Relaxed crystal structures

K2[B(OH)3](C4H2O4) (P212121), relaxed in r2SCAN:
{"group": "P2_12_12_1", "cell": {"a": 6.468, "b": 10.304, "c": 13.283}, "sites": [["K", "4a", 0.0589, 0.1283, 0.4175], ["K", "4a", 0.1999, 0.4618, 0.8045], ["H", "4a", 0.0245, 0.3072, 0.2098], ["H", "4a", 0.1113, 0.2447, 0.9785], ["H", "4a", 0.0929, 0.2212, 0.6387], ["H", "4a", 0.1729, 0.034, 0.0424], ["H", "4a", 0.2121, 0.0787, 0.207], ["B", "4a", 0.1975, 0.8856, 0.2114], ["C", "4a", 0.0147, 0.1656, 0.9528], ["C", "4a", 0.0492, 0.0463, 0.9879], ["C", "4a", 0.0642, 0.4242, 0.5381], ["C", "4a", 0.1491, 0.7036, 0.6199], ["O", "4a", 0.0114, 0.3686, 0.6189], ["O", "4a", 0.0938, 0.7788, 0.247], ["O", "4a", 0.137, 0.8187, 0.6519], ["O", "4a", 0.1283, 0.007, 0.2364], ["O", "4a", 0.135, 0.1287, 0.6492], ["O", "4a", 0.1914, 0.3814, 0.4748], ["O", "4a", 0.2122, 0.3773, 0.1439]]}

K4Si2(OH)F11 (P212121), relaxed in r2SCAN:
{"group": "P2_12_12_1", "cell": {"a": 7.916, "b": 8.014, "c": 16.583}, "sites": [["K", "4a", 0.2636, 0.0001, -0.0003], ["K", "4a", 0.7532, -0.0045, 0.0098], ["K", "4a", 0.2471, -0.0091, 0.249], ["K", "4a", 0.7598, 0.0091, 0.2408], ["Si", "4a", 0.0236, 0.2513, 0.1235], ["Si", "4a", 0.4974, 0.7364, 0.1268], ["O", "4a", 0.2386, 0.2203, 0.1245], ["H", "4a", 0.3168, 0.3117, 0.1263], ["F", "4a", 0.8066, 0.2679, 0.1231], ["F", "4a", 1.0386, 0.4624, 0.1225], ["F", "4a", -0.0002, 0.0397, 0.1245], ["F", "4a", 1.0118, 0.254, 0.227], ["F", "4a", 0.0147, 0.2496, 0.0202], ["F", "4a", 0.7106, 0.7186, 0.1277], ["F", "4a", 0.2856, 0.7544, 0.1252], ["F", "4a", 0.5172, 0.9473, 0.1262], ["F", "4a", 0.4782, 0.5241, 0.1274], ["F", "4a", 0.4958, 0.7379, 0.2291], ["F", "4a", 0.5011, 0.7353, 0.0242]]}

K2Mg2Al2(OH)F11 (P212121), relaxed in r2SCAN:
{"group": "P2_12_12_1", "cell": {"a": 10.079, "b": 10.047, "c": 10.012}, "sites": [["K", "4a", 0.0612, 0.5644, 0.5561], ["K", "4a", 0.6893, 0.2006, 0.6953], ["Al", "4a", 0.6214, 0.6289, 0.6228], ["Al", "4a", 0.6288, 0.3801, 0.3741], ["Mg", "4a", 0.3732, 0.6212, 0.3675], ["Mg", "4a", 0.3749, 0.3763, 0.6199], ["O", "4a", 0.6905, 0.5054, 0.4997], ["H", "4a", 0.7695, 0.4681, 0.5379], ["F", "4a", 0.2984, 0.483, 0.4784], ["F", "4a", 0.4985, 0.6867, 0.5053], ["F", "4a", 0.5127, 0.3119, 0.4947], ["F", "4a", 0.5024, 0.5119, 0.6899], ["F", "4a", 0.5182, 0.5015, 0.3065], ["F", "4a", 0.7464, 0.5684, 0.7447], ["F", "4a", 0.7628, 0.9562, 0.7711], ["F", "4a", 0.5605, 0.7501, 0.7427], ["F", "4a", 0.9351, 0.7365, 0.7527], ["F", "4a", 0.7349, 0.7552, 0.5628], ["F", "4a", 0.7479, 0.7326, 0.939]]}

(NH4)2KSiF7 (P212121), relaxed in r2SCAN:
{"group": "P2_12_12_1", "cell": {"a": 8.157, "b": 7.529, "c": 11.37}, "sites": [["K", "4a", 0.4421, 0.3051, 0.2541], ["Si", "4a", 0.2497, 0.5023, 0.0028], ["F", "4a", 0.4134, 0.3616, -0.0049], ["F", "4a", 0.0868, 0.6407, 0.0096], ["F", "4a", 0.3487, 0.6204, 0.1074], ["F", "4a", 0.3321, 0.6305, 0.8952], ["F", "4a", 0.1688, 0.3719, 0.11], ["F", "4a", 0.1522, 0.3815, 0.8978], ["F", "4a", 0.2839, -0.0038, 0.2408], ["N", "4a", 0.2545, 0.0136, 0.0129], ["H", "4a", 0.2672, 0.0017, 0.1058], ["H", "4a", 0.3279, 0.1156, 0.9858], ["H", "4a", 0.1356, 1.045, 0.9932], ["H", "4a", 0.2882, 0.8985, 0.9725], ["N", "4a", 0.0783, 0.7276, 0.2492], ["H", "4a", 0.162, 0.8348, 0.2503], ["H", "4a", 0.9784, 0.7576, 0.2995], ["H", "4a", 0.1357, 0.6186, 0.2821], ["H", "4a", 0.0444, 0.7049, 0.164]]}

KLi4Ba3H11 (P212121), relaxed in r2SCAN:
{"group": "P2_12_12_1", "cell": {"a": 11.306, "b": 11.277, "c": 8.122}, "sites": [["K", "4a", -0.0057, 0.2559, 0.2576], ["Ba", "4a", 0.4918, 0.2422, 0.2617], ["Ba", "4a", 0.2433, 0.9985, 0.2505], ["Ba", "4a", 0.7561, 0.0002, 0.2503], ["Li", "4a", 0.9847, 0.9909, 0.0019], ["Li", "4a", 0.4985, -0.005, -0.0002], ["Li", "4a", 0.2621, 0.2648, -0.0002], ["Li", "4a", 0.2572, 0.7509, -0.0003], ["H", "4a", 0.1238, 0.3742, 0.9921], ["H", "4a", 0.1309, 0.6256, -0.009], ["H", "4a", 0.129, 0.8909, -0.009], ["H", "4a", 0.3572, 0.1196, 0.0097], ["H", "4a", 0.379, 0.377, 0.0078], ["H", "4a", 0.3714, 0.6221, 0.0107], ["H", "4a", 0.3722, 0.8778, 0.0106], ["H", "4a", 0.0033, 0.0083, 0.2408], ["H", "4a", 0.4932, -0.0093, 0.2605], ["H", "4a", 0.2469, 0.2476, 0.2435], ["H", "4a", 0.7361, 0.2566, 0.2387]]}
